Relaxed point defects in ZnO (P63mc)

Each is one defect in a periodic cell, named by the atoms that it adds and removes. Nearby atoms may have rearranged, and its site needn't be the most stable one. Unless it was free, the lattice is the bulk crystal's, which may come from another functional.

In in place of one Zn atom (InO36Zn35, charge +1), relaxed in r2SCAN:
72
Lattice="9.7045 0 0 4.8523 8.4044 0 0 0 10.4244" pbc="T T T"
Zn 3.301 1.877 0.007
Zn 6.424 1.881 0.006
Zn 8.056 4.718 0.009
Zn 11.365 4.718 0.007
Zn 6.499 7.417 0.007
Zn 12.931 7.422 0.007
O 3.228 1.862 1.973
O 6.483 1.862 1.973
O 4.854 4.668 1.962
O 8.095 4.661 1.976
O 11.316 4.661 1.974
O 6.47 7.478 1.974
O 9.706 7.468 1.965
O 12.945 7.479 1.974
O 9.709 1.868 2.055
Zn 4.854 0.927 2.603
Zn 3.241 3.735 2.603
Zn 6.464 3.734 2.607
Zn 4.853 6.528 2.607
Zn 8.091 6.536 2.607
Zn 11.32 6.537 2.603
Zn 1.657 0.909 2.677
Zn 8.052 0.911 2.676
Zn 9.705 3.777 2.679
O 1.624 0.939 4.63
O 4.862 0.934 4.57
O 8.104 0.941 4.63
O 3.247 3.74 4.57
O 6.473 3.738 4.574
O 9.714 3.736 4.632
O 4.859 6.535 4.574
O 8.095 6.539 4.575
O 11.329 6.543 4.57
Zn 3.263 1.883 5.201
Zn 6.465 1.879 5.206
Zn 4.86 4.672 5.211
Zn 8.077 4.678 5.206
Zn 11.351 4.684 5.202
Zn 6.475 7.456 5.207
Zn 9.713 7.474 5.2
Zn 12.949 7.458 5.206
Zn 9.719 1.874 5.26
O 3.249 1.876 7.177
O 6.462 1.876 7.18
O 4.854 4.667 7.187
O 8.074 4.671 7.181
O 11.339 4.672 7.178
O 6.469 7.455 7.181
O 9.707 7.469 7.173
O 12.945 7.455 7.18
O 9.708 1.867 7.266
Zn 1.657 0.911 7.748
Zn 8.053 0.912 7.749
Zn 9.706 3.778 7.748
Zn 4.854 0.926 7.794
Zn 3.242 3.735 7.813
Zn 6.464 3.735 7.814
Zn 4.853 6.528 7.813
Zn 8.093 6.536 7.793
Zn 11.319 6.537 7.795
O 1.698 0.891 9.761
O 4.862 0.923 9.77
O 8.025 0.896 9.762
O 3.234 3.732 9.795
O 6.482 3.735 9.795
O 9.709 3.825 9.762
O 4.86 6.545 9.794
O 8.107 6.546 9.77
O 11.32 6.548 9.772
In 9.717 1.873 10.409
Zn 4.858 4.671 10.416
Zn 9.713 7.474 10.419

In in place of one Zn atom (InO36Zn35, charge +1), relaxed in HSE06:
72
Lattice="9.7045 0 0 4.8523 8.4044 0 0 0 10.4244" pbc="T T T"
Zn 3.297 1.879 0.008
Zn 6.424 1.88 0.008
Zn 8.059 4.713 0.009
Zn 11.365 4.714 0.009
Zn 6.496 7.42 0.008
Zn 12.929 7.422 0.008
Zn 9.713 7.473 -0.001
O 3.23 1.865 1.975
O 6.481 1.865 1.975
O 9.709 1.867 2.032
O 4.855 4.668 1.962
O 8.095 4.662 1.975
O 11.319 4.662 1.975
O 6.47 7.477 1.975
O 9.708 7.469 1.971
O 12.945 7.478 1.975
Zn 4.855 0.928 2.605
Zn 3.243 3.737 2.604
Zn 6.465 3.737 2.605
Zn 4.854 6.528 2.604
Zn 8.092 6.537 2.606
Zn 11.322 6.537 2.605
Zn 1.656 0.91 2.662
Zn 8.054 0.912 2.661
Zn 9.706 3.776 2.663
O 1.622 0.938 4.619
O 4.86 0.936 4.575
O 8.099 0.939 4.618
O 3.244 3.739 4.575
O 6.474 3.739 4.575
O 9.712 3.733 4.62
O 4.86 6.536 4.575
O 8.095 6.539 4.576
O 11.33 6.54 4.575
Zn 3.257 1.88 5.206
Zn 6.465 1.88 5.206
Zn 9.713 1.87 5.248
Zn 4.86 4.672 5.211
Zn 8.079 4.679 5.206
Zn 11.345 4.68 5.207
Zn 6.476 7.457 5.207
Zn 9.713 7.473 5.201
Zn 12.949 7.458 5.206
O 3.249 1.875 7.185
O 6.463 1.874 7.185
O 4.855 4.668 7.19
O 8.077 4.673 7.185
O 11.338 4.674 7.185
O 6.471 7.456 7.185
O 9.708 7.469 7.178
O 12.944 7.457 7.185
O 9.709 1.867 7.257
Zn 1.656 0.912 7.748
Zn 8.056 0.913 7.749
Zn 9.707 3.776 7.747
Zn 4.855 0.926 7.799
Zn 3.243 3.736 7.81
Zn 6.466 3.736 7.81
Zn 4.854 6.529 7.81
Zn 8.095 6.538 7.799
Zn 11.32 6.539 7.8
O 1.688 0.898 9.767
O 4.86 0.924 9.78
O 8.034 0.901 9.768
O 3.234 3.732 9.795
O 6.483 3.733 9.795
O 9.711 3.812 9.767
O 4.859 6.547 9.795
O 8.104 6.544 9.78
O 11.32 6.545 9.78
In 9.715 1.872 10.399
Zn 4.859 4.672 10.413

In in place of one Zn atom (InO36Zn35, atomic moments summing to 0.5 μB), relaxed in HSE06:
72
Lattice="9.7045 0 0 4.8523 8.4044 0 0 0 10.4244" pbc="T T T"
Zn 3.297 1.878 0.011
Zn 6.433 1.879 0.011
Zn 8.066 4.709 0.013
Zn 11.367 4.709 0.012
Zn 6.498 7.424 0.012
Zn 12.936 7.426 0.012
Zn 9.718 7.473 0.002
O 3.239 1.866 1.981
O 6.486 1.867 1.98
O 4.862 4.67 1.969
O 8.101 4.666 1.982
O 11.327 4.666 1.982
O 6.479 7.476 1.982
O 9.715 7.47 1.976
O 12.952 7.477 1.981
O 9.717 1.869 2.057
Zn 4.862 0.93 2.607
Zn 3.249 3.737 2.606
Zn 6.473 3.737 2.606
Zn 4.862 6.531 2.607
Zn 8.1 6.538 2.609
Zn 11.329 6.539 2.608
Zn 1.663 0.912 2.664
Zn 8.062 0.914 2.662
Zn 9.714 3.776 2.665
O 1.629 0.936 4.623
O 4.864 0.934 4.578
O 8.099 0.937 4.622
O 3.25 3.74 4.578
O 6.477 3.74 4.578
O 9.716 3.738 4.624
O 4.864 6.535 4.579
O 8.101 6.54 4.58
O 11.332 6.541 4.579
Zn 3.261 1.88 5.209
Zn 6.469 1.88 5.209
Zn 9.717 1.871 5.239
Zn 4.864 4.673 5.216
Zn 8.084 4.68 5.21
Zn 11.35 4.681 5.21
Zn 6.481 7.458 5.21
Zn 9.718 7.474 5.208
Zn 12.953 7.458 5.209
O 3.256 1.876 7.185
O 6.467 1.876 7.185
O 9.714 1.868 7.243
O 4.861 4.669 7.192
O 8.082 4.675 7.185
O 11.345 4.676 7.185
O 6.478 7.455 7.185
O 9.714 7.47 7.184
O 12.951 7.456 7.184
Zn 1.658 0.915 7.752
Zn 4.861 0.928 7.807
Zn 8.065 0.916 7.753
Zn 3.248 3.737 7.816
Zn 6.473 3.737 7.816
Zn 9.713 3.772 7.751
Zn 4.86 6.531 7.816
Zn 8.1 6.538 7.808
Zn 11.327 6.539 7.808
O 1.701 0.891 9.761
O 4.864 0.924 9.784
O 8.029 0.895 9.762
O 3.241 3.733 9.798
O 6.485 3.734 9.798
O 9.715 3.822 9.76
O 4.864 6.543 9.798
O 8.108 6.543 9.785
O 11.325 6.544 9.785
In 9.72 1.871 10.412
Zn 4.863 4.671 10.419

Co in place of one Zn atom (CoO36Zn35, charge +1, atomic moments summing to 3.9 μB), relaxed in r2SCAN:
72
Lattice="9.7045 0 0 4.8523 8.4044 0 0 0 10.4244" pbc="T T T"
Zn 3.268 1.889 0.002
Zn 6.452 1.883 0.005
Co 9.702 1.866 0.002
Zn 11.361 4.686 0.003
Zn 12.946 7.442 0.006
Zn 9.71 7.473 0.007
O 9.684 1.855 1.891
O 3.229 1.866 1.969
O 6.473 1.867 1.97
O 4.857 4.669 1.967
O 8.095 4.663 1.958
O 11.321 4.658 1.97
O 6.472 7.476 1.958
O 9.709 7.468 1.978
O 12.944 7.47 1.971
Zn 1.63 0.922 2.61
Zn 4.85 0.931 2.612
Zn 8.054 0.912 2.629
Zn 3.243 3.735 2.613
Zn 6.469 3.737 2.611
Zn 9.702 3.747 2.613
Zn 4.858 6.53 2.61
Zn 8.089 6.534 2.608
Zn 11.323 6.529 2.614
O 1.615 0.941 4.572
O 4.861 0.942 4.584
O 8.101 0.941 4.585
O 3.241 3.737 4.584
O 6.482 3.737 4.583
O 9.711 3.728 4.574
O 4.861 6.543 4.583
O 8.095 6.54 4.58
O 11.334 6.538 4.586
Zn 3.241 1.871 5.207
Zn 6.477 1.874 5.216
Zn 9.714 1.872 5.227
Zn 4.862 4.673 5.204
Zn 8.096 4.674 5.209
Zn 11.33 4.671 5.21
Zn 6.48 7.473 5.208
Zn 9.715 7.476 5.204
Zn 12.95 7.472 5.216
O 3.232 1.863 7.192
O 6.481 1.86 7.203
O 9.703 1.864 7.208
O 4.856 4.668 7.183
O 8.094 4.665 7.194
O 11.318 4.664 7.194
O 6.472 7.474 7.193
O 9.708 7.47 7.183
O 12.941 7.479 7.203
Zn 1.623 0.929 7.792
Zn 4.853 0.928 7.805
Zn 8.086 0.93 7.816
Zn 3.241 3.735 7.802
Zn 6.466 3.735 7.807
Zn 9.705 3.737 7.795
Zn 4.854 6.529 7.807
Zn 8.093 6.536 7.801
Zn 11.319 6.535 7.805
O 4.859 0.933 9.789
O 1.564 1.008 9.811
O 3.246 3.739 9.783
O 6.49 3.737 9.788
O 9.744 3.651 9.814
O 8.095 6.539 9.787
O 11.325 6.54 9.79
O 4.866 6.55 9.788
O 8.151 0.966 9.856
Zn 4.867 4.676 10.417
Zn 8.092 4.676 10.417
Zn 6.48 7.469 10.416

Co in place of one Zn atom (CoO36Zn35, charge +3), loosely relaxed in r2SCAN:
72
Lattice="9.7045 0 0 4.8523 8.4044 0 0 0 10.4244" pbc="T T T"
Zn 3.283 1.908 0.017
Zn 6.423 1.906 0.013
Co 9.691 1.862 0.001
Zn 8.05 4.695 0.003
Zn 11.376 4.686 0.003
Zn 6.474 7.422 0.017
Zn 12.945 7.418 0.012
Zn 9.709 7.475 0.024
O 9.711 1.846 1.756
O 3.233 1.867 1.965
O 6.481 1.868 1.96
O 4.859 4.671 1.963
O 8.1 4.656 1.951
O 11.323 4.654 1.953
O 6.475 7.475 1.964
O 9.712 7.468 1.987
O 12.948 7.471 1.96
Zn 1.67 0.905 2.62
Zn 4.857 0.93 2.625
Zn 8.036 0.898 2.62
Zn 3.249 3.739 2.624
Zn 6.467 3.739 2.623
Zn 9.709 3.782 2.618
Zn 4.86 6.529 2.626
Zn 8.097 6.532 2.625
Zn 11.323 6.528 2.623
O 1.612 0.942 4.561
O 4.858 0.943 4.591
O 8.102 0.94 4.558
O 3.24 3.735 4.591
O 6.485 3.735 4.589
O 9.711 3.722 4.559
O 4.862 6.55 4.592
O 8.089 6.537 4.592
O 11.335 6.535 4.59
Zn 3.242 1.873 5.216
Zn 6.475 1.874 5.215
Zn 9.709 1.867 5.212
Zn 4.864 4.675 5.2
Zn 8.094 4.673 5.214
Zn 11.333 4.671 5.212
Zn 6.478 7.472 5.222
Zn 9.714 7.475 5.205
Zn 12.947 7.47 5.216
O 3.221 1.86 7.213
O 6.485 1.859 7.212
O 9.704 1.86 7.2
O 4.857 4.672 7.181
O 8.107 4.66 7.211
O 11.314 4.66 7.208
O 6.475 7.493 7.219
O 9.708 7.471 7.184
O 12.943 7.485 7.212
Zn 1.617 0.941 7.784
Zn 4.852 0.926 7.789
Zn 8.088 0.933 7.773
Zn 3.25 3.741 7.792
Zn 6.464 3.74 7.79
Zn 9.711 3.728 7.757
Zn 4.857 6.528 7.795
Zn 8.099 6.54 7.791
Zn 11.317 6.54 7.789
O 4.853 0.936 9.788
O 9.73 3.537 9.843
O 3.24 3.736 9.778
O 6.489 3.734 9.777
O 8.098 6.543 9.786
O 11.324 6.535 9.788
O 4.86 6.559 9.782
O 8.224 1.025 9.869
O 1.466 1.064 9.883
Zn 4.864 4.677 10.418

Co in place of one Zn atom (CoO36Zn35, charge -1, atomic moments summing to 2.3 μB), relaxed in r2SCAN:
72
Lattice="9.7045 0 0 4.8523 8.4044 0 0 0 10.4244" pbc="T T T"
O 3.239 1.867 1.973
O 6.473 1.867 1.973
O 9.709 1.866 1.974
O 4.856 4.668 1.974
O 8.091 4.669 1.975
O 11.325 4.668 1.975
O 6.474 7.469 1.973
O 9.709 7.47 1.975
O 12.943 7.469 1.973
Zn 1.62 0.932 2.602
Zn 4.855 0.933 2.606
Zn 8.09 0.932 2.602
Zn 3.238 3.733 2.606
Zn 6.472 3.734 2.606
Zn 9.707 3.732 2.604
Zn 4.855 6.535 2.606
Zn 8.091 6.535 2.606
Zn 11.324 6.535 2.607
O 1.621 0.935 4.579
O 4.858 0.936 4.581
O 8.094 0.936 4.579
O 3.239 3.736 4.581
O 6.475 3.737 4.581
O 9.709 3.735 4.581
O 4.857 6.538 4.581
O 8.093 6.538 4.581
O 11.327 6.537 4.583
Zn 3.239 1.869 5.208
Zn 6.477 1.87 5.208
Zn 9.71 1.869 5.214
Zn 4.858 4.67 5.208
Zn 8.094 4.672 5.21
Zn 11.327 4.67 5.21
Zn 6.476 7.473 5.208
Zn 9.71 7.473 5.209
Zn 12.945 7.473 5.21
O 3.24 1.868 7.185
O 6.476 1.868 7.186
O 9.711 1.868 7.191
O 4.856 4.669 7.185
O 8.093 4.669 7.187
O 11.326 4.669 7.188
O 6.476 7.47 7.186
O 9.71 7.471 7.186
O 12.944 7.472 7.187
Zn 1.624 0.931 7.818
Zn 4.856 0.933 7.815
Zn 8.09 0.933 7.82
Zn 3.238 3.734 7.817
Zn 6.472 3.735 7.816
Zn 9.707 3.736 7.821
Zn 4.856 6.536 7.816
Zn 8.092 6.536 7.817
Zn 11.325 6.536 7.818
O 1.63 0.934 9.793
O 4.861 0.937 9.792
O 8.094 0.936 9.795
O 3.241 3.737 9.793
O 6.476 3.739 9.792
O 9.711 3.739 9.797
O 4.86 6.538 9.792
O 8.096 6.54 9.793
O 11.329 6.539 9.794
Zn 3.246 1.871 10.421
Zn 6.478 1.873 10.42
Co 9.719 1.868 10.418
Zn 4.859 4.672 10.422
Zn 8.093 4.674 10.423
Zn 11.33 4.673 10.423
Zn 6.479 7.471 10.422
Zn 9.712 7.475 10.423
Zn 12.948 7.472 10.421

Co in place of one Zn atom (CoO36Zn35, atomic moments summing to 2.9 μB), relaxed in r2SCAN:
72
Lattice="9.7045 0 0 4.8523 8.4044 0 0 0 10.4244" pbc="T T T"
O 3.239 1.866 1.974
O 6.473 1.866 1.974
O 9.707 1.866 1.979
O 4.856 4.667 1.974
O 8.09 4.668 1.974
O 11.326 4.667 1.975
O 6.474 7.466 1.974
O 9.709 7.469 1.976
O 12.942 7.467 1.974
Zn 1.618 0.931 2.599
Zn 4.854 0.932 2.605
Zn 8.089 0.93 2.603
Zn 3.237 3.732 2.606
Zn 6.472 3.732 2.605
Zn 9.707 3.732 2.602
Zn 4.855 6.534 2.606
Zn 8.091 6.534 2.606
Zn 11.324 6.533 2.606
O 1.623 0.937 4.577
O 4.86 0.938 4.582
O 8.097 0.937 4.581
O 3.243 3.737 4.582
O 6.479 3.738 4.582
O 9.713 3.737 4.58
O 4.861 6.539 4.583
O 8.096 6.54 4.583
O 11.33 6.539 4.583
Zn 3.241 1.87 5.208
Zn 6.479 1.871 5.208
Zn 9.714 1.872 5.213
Zn 4.861 4.672 5.208
Zn 8.098 4.674 5.209
Zn 11.33 4.672 5.209
Zn 6.479 7.475 5.209
Zn 9.714 7.475 5.209
Zn 12.948 7.474 5.209
O 3.237 1.866 7.186
O 6.473 1.867 7.186
O 9.708 1.867 7.189
O 4.856 4.668 7.186
O 8.091 4.669 7.186
O 11.325 4.668 7.187
O 6.474 7.47 7.187
O 9.708 7.47 7.187
O 12.943 7.469 7.187
Zn 1.62 0.931 7.821
Zn 4.854 0.933 7.816
Zn 8.088 0.931 7.818
Zn 3.237 3.733 7.818
Zn 6.472 3.733 7.817
Zn 9.707 3.735 7.82
Zn 4.855 6.534 7.817
Zn 8.09 6.535 7.817
Zn 11.324 6.535 7.818
O 1.631 0.934 9.793
O 4.86 0.936 9.792
O 8.086 0.933 9.792
O 3.242 3.737 9.794
O 6.477 3.739 9.793
O 9.712 3.745 9.794
O 4.86 6.539 9.793
O 8.097 6.542 9.793
O 11.329 6.541 9.794
Zn 3.244 1.869 10.421
Zn 6.475 1.872 10.42
Co 9.708 1.87 10.418
Zn 4.86 4.672 10.421
Zn 8.094 4.675 10.421
Zn 11.33 4.674 10.422
Zn 6.478 7.472 10.421
Zn 9.713 7.475 10.423
Zn 12.947 7.473 10.421

Co in place of one Zn atom (CoO70Zn69, charge +2, atomic moments summing to 4.8 μB), relaxed in r2SCAN:
140
Lattice="9.7045 5.6029 -5.2122 3.2348 11.2058 5.2122 11.322 -2.8015 5.2122" pbc="T T T"
O 9.695 7.463 -3.351
O 11.315 4.677 -3.25
O 8.099 4.678 -3.243
Zn 6.473 3.731 -2.613
Zn 9.709 3.722 -2.596
Zn 8.057 6.519 -2.59
Zn 11.338 6.518 -2.596
O 1.533 0.996 -0.6
O 6.475 3.738 -0.639
O 9.71 3.738 -0.625
O 12.941 3.737 -0.629
O 16.193 3.736 -0.642
O 8.1 6.544 -0.639
O 11.316 6.545 -0.643
O 14.556 6.535 -0.642
O 9.71 9.328 -0.644
O 12.943 9.34 -0.635
O 11.32 12.139 -0.642
Zn 3.255 1.887 -0.002
Zn 6.469 1.871 -0.013
Zn 9.702 1.87 0.002
Zn 12.942 1.871 0.004
Zn 4.86 4.674 -0.011
Zn 8.09 4.67 0.002
Zn 11.327 4.674 0.004
Zn 14.563 4.668 -0.011
Zn 17.762 4.692 0.009
Zn 6.47 7.472 0.003
Zn 9.71 7.474 0.022
Zn 12.946 7.476 -0.001
Zn 16.167 7.476 -0.013
Zn 8.094 10.273 0.005
Zn 11.329 10.276 -0.001
Zn 14.563 10.277 -0.004
Zn 12.939 13.066 -0.015
O 4.843 -0.931 1.972
O 3.212 1.868 1.963
O 6.458 1.868 1.964
O 9.705 1.865 1.989
O 12.937 1.868 1.991
O 16.184 1.872 1.967
O 1.605 4.648 1.96
O 4.846 4.665 1.963
O 8.087 4.669 1.974
O 11.323 4.674 1.977
O 14.563 4.673 1.969
O 17.804 4.676 1.972
O 6.47 7.469 1.975
O 9.704 7.47 1.986
O 12.941 7.472 1.974
O 16.177 7.473 1.968
O 19.413 7.459 1.963
O 8.093 10.27 1.979
O 11.324 10.272 1.973
O 14.56 10.275 1.977
O 17.794 10.267 1.972
O 9.71 13.076 1.969
O 12.942 13.075 1.967
O 16.172 13.077 1.972
Zn 4.844 0.935 2.594
Zn 8.073 0.939 2.586
Zn 11.322 0.939 2.567
Zn 14.571 0.941 2.591
Zn 3.24 3.739 2.607
Zn 6.467 3.737 2.593
Zn 9.704 3.742 2.595
Zn 12.945 3.747 2.597
Zn 16.173 3.738 2.6
Zn 4.853 6.532 2.593
Zn 8.084 6.534 2.607
Zn 11.329 6.542 2.609
Zn 14.56 6.542 2.602
Zn 17.782 6.548 2.618
Zn 21.019 6.556 2.615
Zn 6.476 9.332 2.595
Zn 9.714 9.339 2.609
Zn 12.944 9.34 2.604
Zn 16.176 9.34 2.61
Zn 19.404 9.337 2.607
Zn 8.1 12.137 2.597
Zn 11.328 12.138 2.601
Zn 14.56 12.14 2.61
Zn 17.784 12.133 2.604
Zn 16.173 14.935 2.607
O 9.781 -1.817 4.632
O 11.328 0.826 4.601
O 8.094 0.933 4.57
O 14.553 0.932 4.571
O 6.472 3.735 4.571
O 9.715 3.717 4.576
O 12.93 3.719 4.577
O 16.179 3.736 4.574
O 4.853 6.54 4.571
O 8.085 6.535 4.583
O 11.325 6.537 4.588
O 14.557 6.535 4.585
O 17.796 6.54 4.589
O 3.235 9.347 4.57
O 9.708 9.342 4.588
O 12.943 9.341 4.588
O 16.178 9.337 4.594
O 19.412 9.337 4.583
O 6.461 9.356 4.577
O 8.07 12.141 4.579
O 11.321 12.141 4.583
O 14.556 12.144 4.594
O 17.79 12.138 4.586
O 21.036 12.156 4.571
Co 11.318 -0.938 5.207
Zn 9.682 1.877 5.21
Zn 12.961 1.875 5.207
Zn 8.087 4.665 5.205
Zn 11.32 4.672 5.208
Zn 14.558 4.666 5.199
Zn 6.467 7.471 5.204
Zn 9.701 7.469 5.207
Zn 12.943 7.473 5.21
Zn 16.174 7.468 5.217
Zn 4.849 10.246 5.209
Zn 8.09 10.269 5.207
Zn 11.327 10.274 5.21
Zn 14.561 10.273 5.207
Zn 17.797 10.272 5.216
Zn 21.028 10.278 5.201
Zn 22.647 13.04 5.217
Zn 19.407 13.074 5.202
O 11.318 4.659 7.184
O 14.55 4.658 7.177
O 9.697 7.467 7.187
O 12.938 7.477 7.202
O 16.173 7.474 7.205
O 11.328 10.268 7.203
O 14.556 10.271 7.204
O 17.79 10.27 7.205
Zn 12.936 3.725 7.806
Zn 11.313 6.528 7.798
Zn 14.554 6.52 7.797
Zn 9.694 9.333 7.798
Zn 12.938 9.336 7.79
Zn 16.179 9.335 7.783

Co in place of one Zn atom (CoO36Zn35, charge +2, atomic moments summing to 4.8 μB), relaxed in HSE06:
72
Lattice="9.7045 0 0 4.8523 8.4044 0 0 0 10.4244" pbc="T T T"
Zn 3.291 1.905 0.012
Zn 6.431 1.904 0.011
Co 9.709 1.867 0.001
Zn 8.043 4.698 0.013
Zn 11.381 4.697 0.013
Zn 6.475 7.414 0.012
Zn 12.952 7.417 0.011
Zn 9.714 7.475 0.018
O 9.708 1.865 1.805
O 3.231 1.867 1.964
O 6.48 1.868 1.964
O 4.855 4.669 1.964
O 8.094 4.663 1.965
O 11.322 4.662 1.965
O 6.471 7.475 1.964
O 9.709 7.47 1.984
O 12.947 7.475 1.964
Zn 1.677 0.899 2.628
Zn 4.855 0.93 2.617
Zn 8.031 0.899 2.63
Zn 3.246 3.739 2.619
Zn 6.463 3.74 2.618
Zn 9.707 3.797 2.63
Zn 4.856 6.527 2.618
Zn 8.094 6.537 2.619
Zn 11.323 6.536 2.618
O 1.614 0.941 4.572
O 4.859 0.941 4.586
O 8.103 0.941 4.573
O 3.238 3.735 4.587
O 6.48 3.736 4.586
O 9.711 3.725 4.574
O 4.86 6.544 4.586
O 8.091 6.536 4.589
O 11.334 6.536 4.588
Zn 3.246 1.873 5.212
Zn 6.473 1.874 5.213
Zn 9.712 1.869 5.216
Zn 4.859 4.672 5.2
Zn 8.09 4.673 5.214
Zn 11.334 4.673 5.213
Zn 6.477 7.467 5.213
Zn 9.714 7.474 5.202
Zn 12.949 7.467 5.213
O 3.23 1.86 7.206
O 6.481 1.862 7.207
O 9.708 1.865 7.206
O 4.855 4.669 7.183
O 8.1 4.665 7.208
O 11.316 4.664 7.207
O 6.476 7.478 7.207
O 9.709 7.47 7.183
O 12.942 7.478 7.207
Zn 1.623 0.931 7.755
Zn 4.855 0.923 7.796
Zn 8.088 0.93 7.756
Zn 3.245 3.738 7.794
Zn 6.464 3.739 7.795
Zn 9.708 3.734 7.755
Zn 4.856 6.527 7.795
Zn 8.1 6.54 7.796
Zn 11.317 6.54 7.796
O 4.859 0.934 9.791
O 9.715 3.582 9.849
O 3.235 3.735 9.781
O 6.484 3.736 9.782
O 4.861 6.547 9.782
O 8.1 6.541 9.791
O 11.326 6.54 9.792
O 1.494 1.017 9.851
O 8.219 1.01 9.851
Zn 4.86 4.673 10.415

Co in place of one Zn atom (CoO36Zn35, charge +1, atomic moments summing to 3.8 μB), loosely relaxed in HSE06:
72
Lattice="9.7045 0 0 4.8523 8.4044 0 0 0 10.4244" pbc="T T T"
Zn 3.261 1.891 0.007
Zn 6.453 1.887 0.009
Zn 8.085 4.683 0
Zn 11.356 4.678 0.007
Zn 12.949 7.446 0.009
Zn 6.481 7.459 -0.001
Zn 9.716 7.475 0.011
O 9.691 1.857 1.852
O 3.225 1.867 1.973
O 6.47 1.867 1.975
O 4.857 4.669 1.97
O 8.095 4.662 1.966
O 11.32 4.657 1.973
O 6.471 7.476 1.965
O 9.709 7.469 1.982
O 12.942 7.466 1.974
Zn 1.625 0.923 2.607
Zn 4.847 0.932 2.612
Zn 8.06 0.914 2.614
Zn 3.243 3.736 2.612
Zn 6.47 3.737 2.609
Zn 9.703 3.743 2.608
Zn 4.857 6.531 2.609
Zn 8.089 6.534 2.605
Zn 11.321 6.528 2.613
O 1.614 0.941 4.571
O 4.86 0.939 4.587
O 8.097 0.937 4.574
O 3.241 3.736 4.585
O 6.481 3.735 4.584
O 9.712 3.726 4.572
O 4.86 6.544 4.584
O 8.091 6.537 4.581
O 11.332 6.538 4.588
Zn 3.241 1.87 5.209
Zn 6.477 1.871 5.217
Zn 9.708 1.868 5.218
Zn 4.862 4.673 5.203
Zn 8.097 4.672 5.211
Zn 11.331 4.671 5.209
Zn 6.478 7.474 5.21
Zn 9.712 7.473 5.205
Zn 12.948 7.472 5.216
O 3.233 1.864 7.196
O 6.479 1.862 7.206
O 9.703 1.863 7.203
O 4.857 4.669 7.185
O 8.1 4.666 7.2
O 11.321 4.666 7.197
O 6.475 7.479 7.199
O 9.709 7.47 7.187
O 12.943 7.477 7.206
Zn 1.621 0.934 7.79
Zn 4.852 0.928 7.805
Zn 8.087 0.93 7.8
Zn 3.243 3.736 7.805
Zn 6.469 3.738 7.804
Zn 9.71 3.734 7.789
Zn 4.857 6.531 7.804
Zn 8.094 6.538 7.802
Zn 11.32 6.536 7.805
O 4.857 0.938 9.794
O 1.546 1.005 9.82
O 9.731 3.635 9.819
O 3.25 3.743 9.79
O 6.492 3.736 9.787
O 8.101 6.543 9.79
O 11.33 6.536 9.794
O 4.865 6.553 9.787
O 8.17 0.981 9.851
Co 9.706 1.867 10.409
Zn 4.873 4.679 10.419

Co in place of one Zn atom (CoO36Zn35, atomic moments summing to 2.9 μB), relaxed in HSE06:
72
Lattice="9.7045 0 0 4.8523 8.4044 0 0 0 10.4244" pbc="T T T"
O 3.238 1.866 1.977
O 6.474 1.866 1.977
O 9.707 1.865 1.972
O 4.856 4.668 1.977
O 8.092 4.668 1.977
O 11.325 4.668 1.978
O 6.473 7.47 1.977
O 9.708 7.47 1.977
O 12.944 7.47 1.977
Zn 1.618 0.933 2.601
Zn 4.855 0.932 2.602
Zn 8.091 0.932 2.602
Zn 3.237 3.733 2.602
Zn 6.473 3.733 2.602
Zn 9.708 3.73 2.602
Zn 4.855 6.535 2.602
Zn 8.09 6.535 2.602
Zn 11.325 6.535 2.602
O 1.625 0.936 4.582
O 4.86 0.937 4.581
O 8.094 0.935 4.582
O 3.243 3.738 4.581
O 6.477 3.738 4.581
O 9.713 3.738 4.583
O 4.86 6.538 4.581
O 8.095 6.54 4.582
O 11.33 6.54 4.581
Zn 3.242 1.87 5.209
Zn 6.479 1.871 5.21
Zn 9.713 1.87 5.21
Zn 4.861 4.672 5.21
Zn 8.096 4.672 5.21
Zn 11.331 4.673 5.21
Zn 6.478 7.474 5.21
Zn 9.714 7.474 5.21
Zn 12.948 7.473 5.21
O 3.238 1.867 7.188
O 6.472 1.867 7.189
O 9.708 1.867 7.192
O 4.856 4.668 7.189
O 8.09 4.668 7.189
O 11.326 4.669 7.189
O 6.473 7.47 7.189
O 9.708 7.47 7.189
O 12.943 7.469 7.188
Zn 1.621 0.931 7.816
Zn 4.854 0.933 7.814
Zn 8.087 0.931 7.814
Zn 3.237 3.734 7.814
Zn 6.472 3.734 7.814
Zn 9.708 3.736 7.816
Zn 4.855 6.535 7.814
Zn 8.09 6.536 7.814
Zn 11.325 6.535 7.815
O 1.622 0.936 9.794
O 4.858 0.938 9.794
O 8.095 0.936 9.793
O 3.243 3.737 9.793
O 6.478 3.738 9.794
O 9.712 3.737 9.794
O 4.859 6.54 9.793
O 8.095 6.539 9.793
O 11.33 6.538 9.795
Zn 3.24 1.87 10.421
Zn 6.478 1.87 10.421
Co 9.71 1.87 10.416
Zn 4.86 4.673 10.422
Zn 8.096 4.673 10.422
Zn 11.329 4.671 10.422
Zn 6.478 7.473 10.422
Zn 9.713 7.474 10.421
Zn 12.946 7.473 10.422
